Relaxed structures from a DFT study of these cases:
- the reaction C3H9Si* + H2O → C3H10OSi + H* at a full inhibitor layer of (dimethylamino)trimethylsilane (bound by SiMe3(NMe2) + H* → SiC3H9* + C2H7N; 0.7 per nm²) on methylated amorphous SiO2 (a model of SiOCH), with 2.8 Si-CH3 and 1.4 OH per nm²
- H2O adsorbed on a full inhibitor layer of (dimethylamino)trimethylsilane (bound by SiMe3(NMe2) + H* → SiC3H9* + C2H7N; 0.7 per nm²) on methylated amorphous SiO2 (a model of SiOCH), with 2.8 Si-CH3 and 1.4 OH per nm²

They can include metastable forms and reference structures, such as a clean host or a free molecule. Learned potentials proposed many of the starting structures, and made any amorphous part.

A slab (C7H30O57Si30), relaxed in r2SCAN+rVV10 with the first 34 atoms held:
124
Lattice="12.0481 0 0 -0.1842 12.0409 0 0 0 30" pbc="T T F"
H 6.495 8.504 6
H 1.397 2.37 6.221
H 5.891 4.253 6.189
H 11.44 11.547 6.235
O 0.269 11.591 6.618
O 0.771 2.226 6.933
O 8.161 3.645 7.092
H 10.633 4.226 7.212
Si 6.606 3.958 7.436
Si 6.571 8.685 7.449
Si 0.771 0.764 7.654
O 7.192 10.182 7.744
H 2.94 4.14 7.884
Si 9.444 3.98 8.027
O 5.941 2.668 8.148
O 7.549 7.546 8.092
O 5.076 8.57 8.086
O 2.237 0.405 8.21
O 6.488 5.182 8.481
O 9.145 0.083 8.704
O 11.695 0.874 8.784
O 9.067 5.368 8.81
O 3.884 10.753 8.875
O 9.703 2.679 8.951
Si 7.654 6.183 8.968
Si 7.948 10.878 9.001
Si 3.326 0.06 9.346
Si 10.2 1.178 9.301
Si 4.285 9.267 9.312
O 8.806 9.659 9.647
O 2.968 8.441 9.835
O 6.863 11.426 10.101
O 5.329 9.28 10.562
O 2.308 11.819 10.685
Si 3.014 4.297 9.331
O 3.01 5.892 9.469
O 4.474 1.164 9.663
Si 5.369 2.515 9.672
O 4.383 3.745 9.989
O 1.801 3.601 10.155
O 7.304 6.465 10.516
Si 2.85 7.023 10.58
O 6.537 2.633 10.814
O 10.325 1.083 10.903
Si 9.202 9.484 11.212
O 1.409 6.792 11.293
O 11.728 3.251 11.55
O 10.683 10.026 11.472
O 4.136 7.032 11.583
Si 1.298 3.312 11.669
O 9.018 7.97 11.721
Si 7.091 11.468 11.715
Si 10.47 2.32 11.938
O 9.047 3.151 11.877
Si 7.672 7.095 11.949
Si 4.968 8.402 11.917
Si 7.581 2.414 12.041
Si 2.006 0.296 12.131
O 7.93 0.848 12.058
O 8.176 10.353 12.096
O 1.973 1.929 12.216
O 0.316 11.834 12.33
O 6.408 7.967 12.517
O 1.682 4.572 12.65
O 5.861 11.268 12.744
Si 1.158 6.118 12.753
Si 11.434 10.606 12.778
O 3.975 9.248 12.867
O 7.996 5.966 13.033
O 0.284 9.353 13.269
O 2.736 11.617 13.258
O 10.767 1.8 13.424
O 11.696 6.131 13.357
O 7.085 2.763 13.546
H 9.22 3.893 13.744
O 1.929 7.163 13.749
O 10.406 11.227 13.878
Si 3.358 10.283 13.954
Si 1.141 8.482 14.331
Si 5.961 11.253 14.413
Si 10.327 0.68 14.516
O 9.205 4.305 14.619
Si 8.502 5.779 14.57
H 7.044 9.119 14.695
H 8.267 10.388 14.728
O 8.771 0.989 14.815
O 6.218 0.735 14.929
Si 7.388 1.855 14.91
Si 11.295 6.492 14.929
O 9.703 6.839 14.945
O 2.265 9.501 14.876
C 7.262 10.129 15.048
O 4.525 10.721 14.951
H 2.284 1.04 15.39
O 0.055 7.873 15.374
H 6.254 5.429 15.465
H 1.547 2.631 15.577
C 7.11 6.048 15.736
H 6.794 7.093 15.688
O 11.183 0.851 15.839
H 11.412 4.197 15.793
C 1.827 1.721 16.112
H 0.86 5.102 16.11
C 11.817 5.164 16.085
H 7.237 10.133 16.14
H 9.424 8.759 16.211
C 7.273 2.759 16.502
H 6.343 3.322 16.578
H 10.817 9.13 16.628
H 8.113 3.423 16.679
H 0.9 10.632 16.741
H 2.599 1.985 16.84
H 7.386 5.833 16.769
O 9.896 9.318 16.837
Si 0.353 0.947 16.947
H 11.48 5.395 17.098
H 7.261 1.998 17.286
C 0.557 11.276 17.554
H 11.518 3.004 18.016
H 11.724 10.821 18.011
C 11.775 1.997 18.35
H 1.354 11.3 18.302
H 10.88 1.55 18.79
H 0.475 2.087 19.14

A slab (C7H30O57Si30), relaxed in r2SCAN+rVV10 with the first 34 atoms held:
124
Lattice="12.0481 0 0 -0.1842 12.0409 0 0 0 30" pbc="T T F"
H 6.495 8.504 6
H 1.397 2.37 6.221
H 5.891 4.253 6.189
H 11.44 11.547 6.235
O 0.269 11.591 6.618
O 0.771 2.226 6.933
O 8.161 3.645 7.092
H 10.633 4.226 7.212
Si 6.606 3.958 7.436
Si 6.571 8.685 7.449
Si 0.771 0.764 7.654
O 7.192 10.182 7.744
H 2.94 4.14 7.884
Si 9.444 3.98 8.027
O 5.941 2.668 8.148
O 7.549 7.546 8.092
O 5.076 8.57 8.086
O 2.237 0.405 8.21
O 6.488 5.182 8.481
O 9.145 0.083 8.704
O 11.695 0.874 8.784
O 9.067 5.368 8.81
O 3.884 10.753 8.875
O 9.703 2.679 8.951
Si 7.654 6.183 8.968
Si 7.948 10.878 9.001
Si 3.326 0.06 9.346
Si 10.2 1.178 9.301
Si 4.285 9.267 9.312
O 8.806 9.659 9.647
O 2.968 8.441 9.835
O 6.863 11.426 10.101
O 5.329 9.28 10.562
O 2.308 11.819 10.685
Si 3.013 4.3 9.331
O 3.011 5.895 9.468
O 4.474 1.164 9.665
Si 5.367 2.517 9.67
O 4.38 3.744 9.989
O 1.798 3.606 10.156
O 7.306 6.471 10.515
Si 2.852 7.024 10.582
O 6.541 2.644 10.805
O 10.325 1.084 10.906
Si 9.206 9.485 11.211
O 1.413 6.791 11.297
O 10.688 10.029 11.466
O 11.731 3.249 11.558
O 4.14 7.032 11.581
Si 1.302 3.315 11.672
O 9.02 7.973 11.722
Si 7.091 11.467 11.715
Si 10.474 2.318 11.944
O 9.05 3.146 11.89
Si 4.971 8.402 11.918
O 7.92 0.853 12.049
Si 7.575 2.419 12.037
Si 7.674 7.097 11.951
Si 2.01 0.297 12.13
O 8.188 10.363 12.095
O 1.979 1.931 12.212
O 0.317 11.841 12.333
O 6.411 7.973 12.519
O 1.682 4.572 12.655
O 5.867 11.254 12.748
Si 1.157 6.121 12.759
Si 11.444 10.603 12.77
O 3.971 9.245 12.864
O 7.995 5.961 13.027
O 0.298 9.355 13.256
O 2.739 11.615 13.258
O 10.782 1.795 13.433
O 11.693 6.136 13.357
O 7.064 2.772 13.535
H 9.212 3.892 13.718
O 1.93 7.165 13.753
O 10.416 11.22 13.88
Si 3.357 10.278 13.954
Si 1.136 8.482 14.336
Si 5.958 11.256 14.417
Si 10.291 0.672 14.494
O 9.199 4.288 14.6
Si 8.5 5.766 14.565
H 8.254 10.332 14.655
O 8.732 0.972 14.757
O 6.181 0.748 14.91
Si 7.36 1.858 14.897
Si 11.284 6.509 14.928
O 9.692 6.824 14.945
H 6.994 9.124 14.884
O 2.263 9.501 14.877
O 4.526 10.71 14.951
H 2.153 1.109 15.142
C 7.271 10.161 15.084
H 1.281 2.643 15.208
H 6.25 5.385 15.437
O 0.042 7.885 15.366
C 7.096 6.011 15.722
H 6.77 7.052 15.679
C 1.678 1.826 15.815
H 11.371 4.222 15.808
O 11.044 0.814 15.901
H 0.852 5.085 16.081
C 11.811 5.179 16.083
H 7.327 10.31 16.165
H 2.466 2.237 16.451
C 7.29 2.735 16.502
H 6.36 3.294 16.614
H 0.911 10.715 16.634
H 8.132 3.401 16.664
Si 0.352 1.03 16.847
H 7.363 5.788 16.755
H 11.506 5.425 17.103
H 9.551 0.272 17.214
H 7.31 1.956 17.268
C 0.691 11.396 17.457
H 11.544 3.081 17.947
O 8.737 12.024 17.889
H -0.086 10.94 18.076
H 9.044 11.149 18.139
H 1.596 11.471 18.065
C 11.878 2.096 18.276
H 11.056 1.628 18.824
H 0.66 2.24 18.972

A slab (C7H28O56Si30), relaxed in r2SCAN+rVV10 with the first 34 atoms held:
121
Lattice="12.0481 0 0 -0.1842 12.0409 0 0 0 30" pbc="T T F"
H 6.495 8.504 6
H 1.397 2.37 6.221
H 5.891 4.253 6.189
H 11.44 11.547 6.235
O 0.269 11.591 6.618
O 0.771 2.226 6.933
O 8.161 3.645 7.092
H 10.633 4.226 7.212
Si 6.606 3.958 7.436
Si 6.571 8.685 7.449
Si 0.771 0.764 7.654
O 7.192 10.182 7.744
H 2.94 4.14 7.884
Si 9.444 3.98 8.027
O 5.941 2.668 8.148
O 7.549 7.546 8.092
O 5.076 8.57 8.086
O 2.237 0.405 8.21
O 6.488 5.182 8.481
O 9.145 0.083 8.704
O 11.695 0.874 8.784
O 9.067 5.368 8.81
O 3.884 10.753 8.875
O 9.703 2.679 8.951
Si 7.654 6.183 8.968
Si 7.948 10.878 9.001
Si 3.326 0.06 9.346
Si 10.2 1.178 9.301
Si 4.285 9.267 9.312
O 8.806 9.659 9.647
O 2.968 8.441 9.835
O 6.863 11.426 10.101
O 5.329 9.28 10.562
O 2.308 11.819 10.685
Si 3.015 4.299 9.332
O 3.013 5.894 9.467
O 4.474 1.164 9.663
Si 5.368 2.515 9.67
O 4.383 3.745 9.99
O 1.802 3.603 10.156
O 7.304 6.467 10.515
Si 2.85 7.023 10.58
O 6.539 2.633 10.809
O 10.326 1.085 10.904
Si 9.202 9.483 11.212
O 1.41 6.789 11.292
O 10.681 10.03 11.475
O 11.73 3.252 11.551
O 4.137 7.032 11.583
Si 1.3 3.314 11.672
O 9.019 7.969 11.72
Si 7.092 11.468 11.715
Si 10.471 2.323 11.938
O 9.047 3.151 11.879
Si 4.97 8.401 11.917
Si 7.58 2.414 12.037
Si 7.674 7.093 11.95
Si 2.006 0.296 12.13
O 7.932 0.849 12.055
O 8.176 10.353 12.096
O 1.975 1.929 12.216
O 0.315 11.839 12.333
O 6.41 7.968 12.517
O 1.683 4.573 12.653
O 5.863 11.271 12.747
Si 1.156 6.121 12.756
Si 11.437 10.607 12.779
O 3.978 9.248 12.867
O 7.995 5.96 13.03
O 0.29 9.358 13.267
O 2.737 11.615 13.257
O 10.769 1.805 13.426
O 11.694 6.133 13.355
O 7.074 2.76 13.54
H 9.215 3.892 13.737
O 1.93 7.168 13.746
O 10.409 11.229 13.884
Si 3.357 10.279 13.954
Si 1.135 8.482 14.338
Si 5.96 11.254 14.413
Si 10.319 0.685 14.51
O 9.183 4.29 14.618
Si 8.498 5.774 14.569
H 7.035 9.117 14.727
H 8.267 10.37 14.702
O 8.76 0.983 14.802
O 6.211 0.737 14.934
Si 7.381 1.857 14.904
Si 11.288 6.502 14.928
O 9.697 6.825 14.943
O 2.266 9.499 14.877
O 4.526 10.719 14.951
C 7.266 10.133 15.051
H 2.183 1.076 15.223
H 6.231 5.455 15.429
O 0.049 7.874 15.371
H 1.512 2.679 15.53
C 7.101 6.041 15.728
H 6.817 7.095 15.714
H 11.409 4.199 15.771
O 11.144 0.847 15.858
C 1.798 1.737 16.004
H 0.854 5.104 16.107
C 11.811 5.164 16.075
H 7.256 10.155 16.144
C 7.284 2.759 16.497
H 6.393 3.383 16.556
H 2.629 1.944 16.683
H 8.162 3.369 16.688
H 0.966 10.662 16.695
H 7.361 5.782 16.755
Si 0.367 0.964 16.906
H 11.468 5.381 17.089
H 7.206 2 17.28
C 0.603 11.297 17.505
H 11.554 3.017 17.996
H 11.781 10.811 17.95
C 11.849 2.021 18.329
H 1.39 11.335 18.263
H 10.991 1.566 18.83
H 0.595 2.137 19.071
